Relaxed structures from a DFT study of C6H6 adsorbed on Si-terminated TiSi(210) (axes b < c < a)

They can include metastable forms and reference structures, such as a clean host or a free molecule. Learned potentials proposed many of the starting structures, and made any amorphous part.

A slab (C6H6Si32Ti32), relaxed in rev-vdW-DF2 with the first 36 atoms held:
76
Lattice="10.9641 0 0 -4.5495 8.8918 0 0 0 25" pbc="T T F"
Si -0.157 1.901 6
Si 4.657 3.206 6
Si -2.432 6.347 6
Si 2.382 7.652 6
Ti 2.087 3.151 6.142
Ti 6.984 4.295 6.142
Ti -0.188 7.597 6.142
Ti 4.709 8.741 6.142
Ti 1.447 0.019 6.636
Ti 6.344 1.162 6.636
Ti -0.828 4.465 6.636
Ti 4.069 5.608 6.636
Si 3.774 1.107 6.778
Si 8.588 2.413 6.778
Si 1.499 5.553 6.778
Si 6.313 6.859 6.778
Si 8.401 0.67 8.426
Si 2.251 1.975 8.426
Si 6.126 5.116 8.426
Si -0.024 6.421 8.426
Ti -0.319 1.92 8.568
Ti 4.578 3.064 8.568
Ti -2.594 6.366 8.568
Ti 2.303 7.51 8.568
Ti 7.73 3.234 9.062
Ti 1.663 4.377 9.062
Ti 5.455 7.68 9.062
Ti -0.612 8.823 9.062
Si 6.182 1.181 9.204
Si -0.907 4.322 9.204
Si 3.907 5.627 9.204
Si -3.182 8.768 9.204
Si -0.155 0.744 10.852
Si 3.72 3.885 10.852
Si -2.43 5.19 10.852
Si 1.445 8.331 10.852
Ti 8.227 0.7 11.032
Ti 2.172 1.821 11.037
Ti 5.957 5.14 11.047
Ti -0.101 6.268 11.038
Ti 5.322 1.999 11.508
Ti -0.744 3.141 11.492
Ti 3.042 6.447 11.511
Ti -3.027 7.587 11.514
Si 1.521 4.346 11.621
Si 5.344 7.586 11.624
Si -0.758 8.789 11.623
Si 7.628 3.129 11.663
Ti 1.305 8.361 13.347
Ti -0.215 0.637 13.353
Ti 3.589 3.925 13.352
Ti -2.494 5.088 13.353
Si 1.312 2.731 13.522
Si 6.174 3.918 13.527
Si -0.973 7.172 13.531
Si 3.892 8.37 13.485
Ti 2.927 0.824 13.761
Ti 0.668 5.281 13.758
Ti 5.589 6.351 13.762
Ti 7.872 1.91 13.888
Si -0.921 3.215 14.137
Si 5.207 1.837 14.165
Si 2.964 6.294 14.195
Si -3.218 7.631 14.199
H 7.277 0.575 16.269
C 8.017 1.307 16.61
H 6.599 2.94 16.676
H 5.082 8.76 16.683
C 9.332 0.899 16.884
C 7.63 2.631 16.859
C -0.718 1.805 17.419
C 8.556 3.541 17.382
H 0.305 1.488 17.629
H 8.258 4.575 17.564
C -1.108 3.126 17.665
H -0.387 3.838 18.072

A slab (C6H6Si32Ti32), relaxed in rev-vdW-DF2 with the first 36 atoms held:
76
Lattice="10.9641 0 0 -4.5495 8.8918 0 0 0 25" pbc="T T F"
Si -0.157 1.901 6
Si 4.657 3.206 6
Si -2.432 6.347 6
Si 2.382 7.652 6
Ti 2.087 3.151 6.142
Ti 6.984 4.295 6.142
Ti -0.188 7.597 6.142
Ti 4.709 8.741 6.142
Ti 1.447 0.019 6.636
Ti 6.344 1.162 6.636
Ti -0.828 4.465 6.636
Ti 4.069 5.608 6.636
Si 3.774 1.107 6.778
Si 8.588 2.413 6.778
Si 1.499 5.553 6.778
Si 6.313 6.859 6.778
Si 8.401 0.67 8.426
Si 2.251 1.975 8.426
Si 6.126 5.116 8.426
Si -0.024 6.421 8.426
Ti -0.319 1.92 8.568
Ti 4.578 3.064 8.568
Ti -2.594 6.366 8.568
Ti 2.303 7.51 8.568
Ti 7.73 3.234 9.062
Ti 1.663 4.377 9.062
Ti 5.455 7.68 9.062
Ti -0.612 8.823 9.062
Si 6.182 1.181 9.204
Si -0.907 4.322 9.204
Si 3.907 5.627 9.204
Si -3.182 8.768 9.204
Si -0.155 0.744 10.852
Si 3.72 3.885 10.852
Si -2.43 5.19 10.852
Si 1.445 8.331 10.852
Ti 8.231 0.695 11.046
Ti 2.173 1.823 11.038
Ti 5.953 5.146 11.032
Ti -0.102 6.267 11.037
Ti 5.317 2.002 11.512
Ti -0.753 3.141 11.514
Ti 3.047 6.445 11.508
Ti -3.019 7.587 11.492
Si 7.619 3.141 11.624
Si 1.517 4.343 11.623
Si -0.753 8.793 11.62
Si 5.353 7.575 11.663
Ti 3.579 3.916 13.347
Ti -0.219 0.642 13.353
Ti -2.49 5.084 13.352
Ti 1.314 8.371 13.352
Si 1.302 2.727 13.531
Si 6.167 3.925 13.486
Si -0.962 7.177 13.522
Si 3.899 8.365 13.527
Ti 2.943 0.835 13.758
Ti 7.864 1.906 13.762
Ti 0.653 5.27 13.761
Ti 5.598 6.356 13.888
Si -3.196 7.662 14.136
Si 5.239 1.848 14.195
Si -0.943 3.186 14.199
Si 2.932 6.284 14.165
H 4.971 5.078 16.268
C 5.726 5.794 16.61
H 7.311 4.323 16.673
H 4.34 7.454 16.683
C 7.034 5.359 16.878
C 5.365 7.124 16.866
C -2.998 6.244 17.415
C 6.309 8.012 17.392
H 10.581 0.159 17.581
H -1.981 5.907 17.621
C -3.363 7.571 17.67
H -2.628 8.267 18.079

A slab (C6H6Si32Ti32), relaxed in rev-vdW-DF2 with the first 36 atoms held:
76
Lattice="10.9641 0 0 -4.5495 8.8918 0 0 0 25" pbc="T T F"
Si -0.157 1.901 6
Si 4.657 3.206 6
Si -2.432 6.347 6
Si 2.382 7.652 6
Ti 2.087 3.151 6.142
Ti 6.984 4.295 6.142
Ti -0.188 7.597 6.142
Ti 4.709 8.741 6.142
Ti 1.447 0.019 6.636
Ti 6.344 1.162 6.636
Ti -0.828 4.465 6.636
Ti 4.069 5.608 6.636
Si 3.774 1.107 6.778
Si 8.588 2.413 6.778
Si 1.499 5.553 6.778
Si 6.313 6.859 6.778
Si 8.401 0.67 8.426
Si 2.251 1.975 8.426
Si 6.126 5.116 8.426
Si -0.024 6.421 8.426
Ti -0.319 1.92 8.568
Ti 4.578 3.064 8.568
Ti -2.594 6.366 8.568
Ti 2.303 7.51 8.568
Ti 7.73 3.234 9.062
Ti 1.663 4.377 9.062
Ti 5.455 7.68 9.062
Ti -0.612 8.823 9.062
Si 6.182 1.181 9.204
Si -0.907 4.322 9.204
Si 3.907 5.627 9.204
Si -3.182 8.768 9.204
Si -0.155 0.744 10.852
Si 3.72 3.885 10.852
Si -2.43 5.19 10.852
Si 1.445 8.331 10.852
Ti 8.227 0.701 11.034
Ti 2.173 1.822 11.036
Ti 5.956 5.141 11.045
Ti -0.102 6.269 11.039
Ti 5.321 2.001 11.495
Ti -0.747 3.141 11.505
Ti 3.043 6.448 11.507
Ti -3.026 7.588 11.513
Si 1.519 4.347 11.621
Si 5.343 7.587 11.625
Si -0.755 8.79 11.623
Si 7.626 3.13 11.664
Ti -0.211 0.635 13.348
Ti 3.589 3.923 13.347
Ti -2.492 5.088 13.354
Ti 1.308 8.37 13.356
Si 1.311 2.731 13.521
Si 6.174 3.926 13.526
Si -0.969 7.175 13.535
Si 3.897 8.375 13.495
Ti 2.928 0.827 13.757
Ti 0.667 5.279 13.762
Ti 5.59 6.356 13.765
Ti 7.859 1.911 13.89
Si 5.201 1.848 14.145
Si -0.923 3.206 14.164
Si 2.965 6.288 14.18
Si -3.215 7.633 14.197
H 9.08 1.134 16.373
H 8.159 3.437 16.641
C 8.034 1.276 16.66
C 7.523 2.57 16.828
H 3.075 8.048 16.806
C 7.226 0.163 16.944
C 6.209 2.746 17.285
C 5.928 0.344 17.414
H 5.808 3.754 17.404
C 5.421 1.638 17.585
H 0.753 8.37 17.637
H 4.4 1.78 17.943

A slab (C6H6Si32Ti32), relaxed in rev-vdW-DF2 with the first 36 atoms held:
76
Lattice="10.9641 0 0 -4.5495 8.8918 0 0 0 25" pbc="T T F"
Si -0.157 1.901 6
Si 4.657 3.206 6
Si -2.432 6.347 6
Si 2.382 7.652 6
Ti 2.087 3.151 6.142
Ti 6.984 4.295 6.142
Ti -0.188 7.597 6.142
Ti 4.709 8.741 6.142
Ti 1.447 0.019 6.636
Ti 6.344 1.162 6.636
Ti -0.828 4.465 6.636
Ti 4.069 5.608 6.636
Si 3.774 1.107 6.778
Si 8.588 2.413 6.778
Si 1.499 5.553 6.778
Si 6.313 6.859 6.778
Si 8.401 0.67 8.426
Si 2.251 1.975 8.426
Si 6.126 5.116 8.426
Si -0.024 6.421 8.426
Ti -0.319 1.92 8.568
Ti 4.578 3.064 8.568
Ti -2.594 6.366 8.568
Ti 2.303 7.51 8.568
Ti 7.73 3.234 9.062
Ti 1.663 4.377 9.062
Ti 5.455 7.68 9.062
Ti -0.612 8.823 9.062
Si 6.182 1.181 9.204
Si -0.907 4.322 9.204
Si 3.907 5.627 9.204
Si -3.182 8.768 9.204
Si -0.155 0.744 10.852
Si 3.72 3.885 10.852
Si -2.43 5.19 10.852
Si 1.445 8.331 10.852
Ti 8.231 0.695 11.038
Ti 2.175 1.817 11.035
Ti 5.955 5.141 11.035
Ti -0.102 6.268 11.046
Ti 5.319 2 11.507
Ti -0.747 3.139 11.505
Ti 3.043 6.442 11.514
Ti -3.019 7.588 11.493
Si 7.622 3.135 11.622
Si 1.522 4.34 11.624
Si 5.345 7.583 11.624
Si -0.758 8.8 11.663
Ti 3.597 3.909 13.348
Ti -2.48 5.066 13.347
Ti -0.207 0.615 13.355
Ti 1.324 8.345 13.355
Si 1.315 2.709 13.496
Si 6.187 3.911 13.52
Si -0.962 7.159 13.526
Si 3.908 8.356 13.534
Ti 7.878 1.899 13.761
Ti 0.669 5.263 13.765
Ti 5.588 6.336 13.756
Ti 2.939 0.812 13.892
Si -3.22 7.587 14.141
Si 5.266 1.824 14.166
Si -0.926 3.177 14.179
Si 2.965 6.27 14.198
H 3.221 2.126 16.376
C 2.614 1.26 16.653
H 0.767 2.384 16.719
H -0.254 8.79 16.698
C 3.222 0.015 16.862
C 1.238 1.414 16.887
C -2.092 7.826 17.32
C 0.484 0.339 17.353
H 10.379 0.462 17.536
H -1.621 6.854 17.476
C -3.453 7.993 17.574
H 6.919 7.149 17.932

A slab (C6H6Si32Ti32), relaxed in rev-vdW-DF2 with the first 36 atoms held:
76
Lattice="10.9641 0 0 -4.5495 8.8918 0 0 0 25" pbc="T T F"
Si -0.157 1.901 6
Si 4.657 3.206 6
Si -2.432 6.347 6
Si 2.382 7.652 6
Ti 2.087 3.151 6.142
Ti 6.984 4.295 6.142
Ti -0.188 7.597 6.142
Ti 4.709 8.741 6.142
Ti 1.447 0.019 6.636
Ti 6.344 1.162 6.636
Ti -0.828 4.465 6.636
Ti 4.069 5.608 6.636
Si 3.774 1.107 6.778
Si 8.588 2.413 6.778
Si 1.499 5.553 6.778
Si 6.313 6.859 6.778
Si 8.401 0.67 8.426
Si 2.251 1.975 8.426
Si 6.126 5.116 8.426
Si -0.024 6.421 8.426
Ti -0.319 1.92 8.568
Ti 4.578 3.064 8.568
Ti -2.594 6.366 8.568
Ti 2.303 7.51 8.568
Ti 7.73 3.234 9.062
Ti 1.663 4.377 9.062
Ti 5.455 7.68 9.062
Ti -0.612 8.823 9.062
Si 6.182 1.181 9.204
Si -0.907 4.322 9.204
Si 3.907 5.627 9.204
Si -3.182 8.768 9.204
Si -0.155 0.744 10.852
Si 3.72 3.885 10.852
Si -2.43 5.19 10.852
Si 1.445 8.331 10.852
Ti 8.23 0.695 11.035
Ti 2.173 1.822 11.046
Ti 5.956 5.141 11.038
Ti -0.1 6.262 11.035
Ti 5.317 1.996 11.514
Ti -0.744 3.142 11.494
Ti 3.045 6.446 11.506
Ti -3.021 7.585 11.506
Si 7.62 3.137 11.624
Si 5.348 7.581 11.622
Si -0.752 8.786 11.624
Si 1.517 4.354 11.662
Ti -0.204 0.62 13.347
Ti 1.323 8.355 13.348
Ti 3.599 3.9 13.354
Ti -2.481 5.06 13.355
Si 1.314 2.712 13.527
Si 6.183 3.91 13.534
Si -0.959 7.155 13.497
Si 3.913 8.358 13.52
Ti 2.944 0.816 13.765
Ti 7.863 1.891 13.757
Ti 5.603 6.346 13.761
Ti 0.666 5.256 13.892
Si -0.943 3.141 14.142
Si 5.24 1.824 14.197
Si 2.991 6.273 14.166
Si -3.2 7.622 14.181
H 0.801 6.667 16.37
H 2.089 4.55 16.65
C 0.286 5.746 16.656
C 1.013 4.562 16.834
H -1.657 6.691 16.786
C -1.091 5.769 16.932
C 0.364 3.408 17.295
H 0.928 2.483 17.423
C -1.727 4.624 17.405
C -0.997 3.444 17.587
H 8.167 4.644 17.62
H 9.465 2.544 17.948
